Relaxed structures from a DFT study of cyclo[CH(SiI3)CHCHCHCH] adsorbed on Si-terminated C49-TiSi2(021) (axes a < c < b)

They can include metastable forms and reference structures, such as a clean host or a free molecule. Learned potentials proposed many of the starting structures, and made any amorphous part.

A slab (C5H5I3Si61Ti30), relaxed in rev-vdW-DF2 with the first 50 atoms held:
104
Lattice="11.7086 0 0 -1.6479 11.592 0 0 0 27.5" pbc="T T F"
Si 1.822 2.099 6
Si 10.859 4.418 6
Si 8.188 6.736 6
Si 5.517 9.055 6
Si 2.845 11.373 6
Si 8.806 2.053 6.371
Si 6.135 4.371 6.371
Si 3.464 6.689 6.371
Si 0.793 9.008 6.371
Si 9.83 11.326 6.371
Ti 7.108 0.096 7.026
Ti 4.437 2.414 7.026
Ti 1.766 4.732 7.026
Ti -0.906 7.051 7.026
Ti 8.132 9.369 7.026
Ti 11.299 2.226 7.299
Ti 8.627 4.544 7.299
Ti 5.956 6.863 7.299
Ti 3.285 9.181 7.299
Ti 0.614 11.499 7.299
Si 9.6 0.269 7.954
Si 6.929 2.587 7.954
Si 4.258 4.906 7.954
Si 1.586 7.224 7.954
Si -1.085 9.543 7.954
Si 4.876 0.222 8.325
Si 2.205 2.541 8.325
Si -0.466 4.859 8.325
Si 8.571 7.177 8.325
Si 5.9 9.496 8.325
Si 0.732 0.844 9.162
Si 9.77 3.162 9.162
Si 7.098 5.481 9.162
Si 4.427 7.799 9.162
Si 1.756 10.117 9.162
Si 7.717 0.797 9.533
Si 5.045 3.115 9.533
Si 2.374 5.434 9.533
Si -0.297 7.752 9.533
Si 8.74 10.07 9.533
Ti 3.347 1.158 10.188
Ti 0.676 3.477 10.188
Ti 9.713 5.795 10.188
Ti 7.042 8.114 10.188
Ti 4.371 10.432 10.188
Ti 10.209 0.97 10.46
Ti 7.538 3.289 10.46
Ti 4.866 5.607 10.46
Ti 2.195 7.926 10.46
Ti -0.476 10.244 10.46
Si 5.844 1.345 11.148
Si 3.177 3.654 11.136
Si 0.501 5.973 11.134
Si 9.536 8.296 11.136
Si 6.875 10.612 11.148
Si 1.149 1.316 11.503
Si 10.194 3.651 11.501
Si 7.507 5.959 11.503
Si 4.816 8.235 11.48
Si 2.132 10.563 11.48
Si 8.729 1.963 12.306
Si 6.042 4.254 12.316
Si 3.355 6.547 12.31
Si 0.667 8.88 12.31
Si 9.728 11.217 12.315
Si 1.259 4.145 12.809
Si 10.293 6.467 12.809
Si 3.931 1.835 12.879
Si 7.63 8.787 12.879
Si 4.949 11.099 12.864
Ti 11.274 2.181 13.312
Ti 8.586 4.513 13.312
Ti 5.901 6.79 13.324
Ti 3.194 9.076 13.261
Ti 0.549 11.435 13.324
Ti 6.508 2.069 13.579
Ti 3.794 4.352 13.613
Ti 1.118 6.684 13.609
Ti 10.141 9.006 13.613
Ti 7.499 11.371 13.578
Si 5.694 9.282 14.294
Si 3.045 11.58 14.295
Si 2.099 2.454 14.377
Si -0.546 4.767 14.359
Si 8.501 7.061 14.377
Si 8.963 2.232 14.598
Si 6.228 4.475 14.629
Si 3.552 6.766 14.627
Si 0.857 9.107 14.627
Si 9.92 11.433 14.629
H 3.337 9.241 15.873
C 5.466 9.823 16.2
C 3.611 11.43 16.201
C 5.942 11.215 16.449
C 6.569 0.508 16.45
C 3.947 9.943 16.485
H 6.666 1.588 16.585
H 6.999 11.463 16.581
H 4.417 0.238 16.791
H 5.983 9.046 16.789
Si 3.441 9.357 18.218
I 4.02 6.955 18.322
I 0.984 9.606 18.338
I 4.509 10.566 20.066

A slab (C5H5I3Si61Ti30), relaxed in rev-vdW-DF2 with the first 50 atoms held:
104
Lattice="11.7086 0 0 -1.6479 11.592 0 0 0 27.5" pbc="T T F"
Si 1.822 2.099 6
Si 10.859 4.418 6
Si 8.188 6.736 6
Si 5.517 9.055 6
Si 2.845 11.373 6
Si 8.806 2.053 6.371
Si 6.135 4.371 6.371
Si 3.464 6.689 6.371
Si 0.793 9.008 6.371
Si 9.83 11.326 6.371
Ti 7.108 0.096 7.026
Ti 4.437 2.414 7.026
Ti 1.766 4.732 7.026
Ti -0.906 7.051 7.026
Ti 8.132 9.369 7.026
Ti 11.299 2.226 7.299
Ti 8.627 4.544 7.299
Ti 5.956 6.863 7.299
Ti 3.285 9.181 7.299
Ti 0.614 11.499 7.299
Si 9.6 0.269 7.954
Si 6.929 2.587 7.954
Si 4.258 4.906 7.954
Si 1.586 7.224 7.954
Si -1.085 9.543 7.954
Si 4.876 0.222 8.325
Si 2.205 2.541 8.325
Si -0.466 4.859 8.325
Si 8.571 7.177 8.325
Si 5.9 9.496 8.325
Si 0.732 0.844 9.162
Si 9.77 3.162 9.162
Si 7.098 5.481 9.162
Si 4.427 7.799 9.162
Si 1.756 10.117 9.162
Si 7.717 0.797 9.533
Si 5.045 3.115 9.533
Si 2.374 5.434 9.533
Si -0.297 7.752 9.533
Si 8.74 10.07 9.533
Ti 3.347 1.158 10.188
Ti 0.676 3.477 10.188
Ti 9.713 5.795 10.188
Ti 7.042 8.114 10.188
Ti 4.371 10.432 10.188
Ti 10.209 0.97 10.46
Ti 7.538 3.289 10.46
Ti 4.866 5.607 10.46
Ti 2.195 7.926 10.46
Ti -0.476 10.244 10.46
Si 5.839 1.342 11.139
Si 3.177 3.654 11.146
Si 0.499 5.978 11.147
Si 9.544 8.287 11.14
Si 6.867 10.61 11.133
Si 1.127 1.286 11.484
Si 10.152 3.615 11.484
Si 7.517 5.955 11.507
Si 4.852 8.289 11.507
Si 2.167 10.599 11.507
Si 8.683 1.929 12.31
Si 6.042 4.263 12.31
Si 3.385 6.598 12.301
Si 0.699 8.9 12.31
Si 9.726 11.186 12.31
Si 7.627 8.781 12.811
Si 4.949 11.105 12.811
Si 3.932 1.835 12.881
Si 1.257 4.147 12.87
Si 10.301 6.468 12.882
Ti 11.216 2.129 13.259
Ti 8.572 4.482 13.333
Ti 5.927 6.818 13.321
Ti 3.245 9.146 13.321
Ti 0.56 11.436 13.333
Ti 6.447 2.056 13.617
Ti 3.816 4.407 13.557
Ti 1.155 6.716 13.558
Ti 10.166 8.99 13.617
Ti 7.486 11.323 13.606
Si 1.996 2.347 14.335
Si -0.629 4.622 14.338
Si 4.802 0.109 14.375
Si 8.469 7.088 14.376
Si 5.823 9.408 14.359
Si 8.894 2.151 14.618
Si 6.22 4.477 14.624
Si 3.591 6.835 14.606
Si 0.886 9.106 14.624
Si 9.915 11.426 14.618
H 2.001 5.007 15.713
C 1.768 2.86 16.262
C -0.088 4.46 16.264
C 1.449 4.366 16.425
C 0.506 2.235 16.766
H 2.682 2.526 16.78
C 11.189 3.118 16.766
H -0.552 5.313 16.786
H 0.444 1.197 17.092
H 10.172 2.902 17.093
I 4.513 4.835 18.135
Si 2.051 5.063 18.093
I 1.461 7.464 18.138
I 1.112 3.97 20.085

A slab (C5H5I3Si61Ti30), relaxed in rev-vdW-DF2 with the first 50 atoms held:
104
Lattice="11.7086 0 0 -1.6479 11.592 0 0 0 27.5" pbc="T T F"
Si 1.822 2.099 6
Si 10.859 4.418 6
Si 8.188 6.736 6
Si 5.517 9.055 6
Si 2.845 11.373 6
Si 8.806 2.053 6.371
Si 6.135 4.371 6.371
Si 3.464 6.689 6.371
Si 0.793 9.008 6.371
Si 9.83 11.326 6.371
Ti 7.108 0.096 7.026
Ti 4.437 2.414 7.026
Ti 1.766 4.732 7.026
Ti -0.906 7.051 7.026
Ti 8.132 9.369 7.026
Ti 11.299 2.226 7.299
Ti 8.627 4.544 7.299
Ti 5.956 6.863 7.299
Ti 3.285 9.181 7.299
Ti 0.614 11.499 7.299
Si 9.6 0.269 7.954
Si 6.929 2.587 7.954
Si 4.258 4.906 7.954
Si 1.586 7.224 7.954
Si -1.085 9.543 7.954
Si 4.876 0.222 8.325
Si 2.205 2.541 8.325
Si -0.466 4.859 8.325
Si 8.571 7.177 8.325
Si 5.9 9.496 8.325
Si 0.732 0.844 9.162
Si 9.77 3.162 9.162
Si 7.098 5.481 9.162
Si 4.427 7.799 9.162
Si 1.756 10.117 9.162
Si 7.717 0.797 9.533
Si 5.045 3.115 9.533
Si 2.374 5.434 9.533
Si -0.297 7.752 9.533
Si 8.74 10.07 9.533
Ti 3.347 1.158 10.188
Ti 0.676 3.477 10.188
Ti 9.713 5.795 10.188
Ti 7.042 8.114 10.188
Ti 4.371 10.432 10.188
Ti 10.209 0.97 10.46
Ti 7.538 3.289 10.46
Ti 4.866 5.607 10.46
Ti 2.195 7.926 10.46
Ti -0.476 10.244 10.46
Si 5.844 1.341 11.133
Si 3.173 3.665 11.133
Si 0.511 5.976 11.133
Si 9.543 8.291 11.132
Si 6.864 10.609 11.15
Si 1.151 1.326 11.516
Si 10.188 3.644 11.516
Si 7.521 5.948 11.505
Si 4.815 8.247 11.487
Si 2.16 10.597 11.507
Si 8.712 1.952 12.322
Si 6.036 4.252 12.311
Si 0.687 8.891 12.317
Si 9.745 11.218 12.322
Si 3.378 6.59 12.364
Si 3.917 1.845 12.797
Si 1.254 4.143 12.807
Si 10.312 6.454 12.801
Si 7.639 8.77 12.861
Si 4.935 11.116 12.88
Ti 11.254 2.173 13.333
Ti 8.574 4.492 13.341
Ti 5.921 6.779 13.273
Ti 3.21 9.135 13.287
Ti 0.57 11.441 13.344
Ti 6.453 2.05 13.614
Ti 3.773 4.396 13.608
Ti 1.154 6.673 13.613
Ti 10.155 8.995 13.611
Ti 7.505 11.348 13.575
Si 4.724 0.165 14.347
Si 8.53 7.022 14.335
Si 5.726 9.285 14.271
Si 2.13 2.458 14.365
Si -0.536 4.773 14.369
Si 8.889 2.148 14.64
Si 6.185 4.461 14.636
Si 0.886 9.081 14.633
Si 9.909 11.42 14.639
Si 3.553 6.79 14.794
H 6.256 7.07 15.907
C 5.764 9.216 16.25
C 4.169 7.399 16.61
C 5.681 7.712 16.612
H 6.651 9.735 16.643
C 4.446 9.733 16.731
C 3.567 8.723 16.93
H 4.237 10.793 16.87
H 3.865 6.577 17.28
H 2.535 8.844 17.259
I 6.648 4.767 18.214
Si 6.531 7.247 18.253
I 8.819 8.166 18.281
I 5.317 7.967 20.264

A slab (C5H5I3Si61Ti30), relaxed in rev-vdW-DF2 with the first 50 atoms held:
104
Lattice="11.7086 0 0 -1.6479 11.592 0 0 0 27.5" pbc="T T F"
Si 1.822 2.099 6
Si 10.859 4.418 6
Si 8.188 6.736 6
Si 5.517 9.055 6
Si 2.845 11.373 6
Si 8.806 2.053 6.371
Si 6.135 4.371 6.371
Si 3.464 6.689 6.371
Si 0.793 9.008 6.371
Si 9.83 11.326 6.371
Ti 7.108 0.096 7.026
Ti 4.437 2.414 7.026
Ti 1.766 4.732 7.026
Ti -0.906 7.051 7.026
Ti 8.132 9.369 7.026
Ti 11.299 2.226 7.299
Ti 8.627 4.544 7.299
Ti 5.956 6.863 7.299
Ti 3.285 9.181 7.299
Ti 0.614 11.499 7.299
Si 9.6 0.269 7.954
Si 6.929 2.587 7.954
Si 4.258 4.906 7.954
Si 1.586 7.224 7.954
Si -1.085 9.543 7.954
Si 4.876 0.222 8.325
Si 2.205 2.541 8.325
Si -0.466 4.859 8.325
Si 8.571 7.177 8.325
Si 5.9 9.496 8.325
Si 0.732 0.844 9.162
Si 9.77 3.162 9.162
Si 7.098 5.481 9.162
Si 4.427 7.799 9.162
Si 1.756 10.117 9.162
Si 7.717 0.797 9.533
Si 5.045 3.115 9.533
Si 2.374 5.434 9.533
Si -0.297 7.752 9.533
Si 8.74 10.07 9.533
Ti 3.347 1.158 10.188
Ti 0.676 3.477 10.188
Ti 9.713 5.795 10.188
Ti 7.042 8.114 10.188
Ti 4.371 10.432 10.188
Ti 10.209 0.97 10.46
Ti 7.538 3.289 10.46
Ti 4.866 5.607 10.46
Ti 2.195 7.926 10.46
Ti -0.476 10.244 10.46
Si 5.853 1.345 11.14
Si 0.502 5.976 11.139
Si 6.869 10.608 11.142
Si 3.183 3.664 11.165
Si 9.531 8.283 11.161
Si 1.141 1.309 11.508
Si 10.197 3.623 11.492
Si 7.483 5.932 11.479
Si 4.82 8.279 11.495
Si 2.168 10.598 11.506
Si 8.71 1.923 12.313
Si 3.343 6.553 12.304
Si 0.696 8.901 12.319
Si 9.729 11.207 12.317
Si 6.033 4.271 12.358
Si 3.954 1.834 12.828
Si 1.265 4.154 12.85
Si 4.952 11.106 12.83
Si 10.287 6.446 12.872
Si 7.609 8.783 12.871
Ti 8.606 4.45 13.226
Ti 11.245 2.167 13.327
Ti 5.864 6.831 13.252
Ti 3.23 9.138 13.318
Ti 0.577 11.443 13.33
Ti 6.469 2.104 13.628
Ti 1.102 6.693 13.625
Ti 10.162 9.009 13.593
Ti 7.481 11.314 13.623
Ti 3.859 4.363 13.732
Si 2.061 2.347 14.279
Si 8.36 6.923 14.303
Si 4.824 0.151 14.384
Si -0.553 4.713 14.363
Si 5.777 9.386 14.366
Si 8.887 2.166 14.629
Si 3.528 6.829 14.594
Si 0.864 9.117 14.636
Si 9.911 11.403 14.632
Si 6.356 4.57 14.756
C 8.216 6.404 16.222
H 5.204 6.754 16.302
C 6.986 5.456 16.407
H 9.177 5.895 16.41
I 3.428 3.781 16.749
H 7.282 4.642 17.098
C 5.919 6.36 17.074
C 7.944 7.541 17.141
H 8.677 8.327 17.334
C 6.69 7.524 17.623
Si 4.698 5.482 18.213
H 6.242 8.29 18.258
I 3.069 7.173 18.977
I 5.832 4.361 20.089
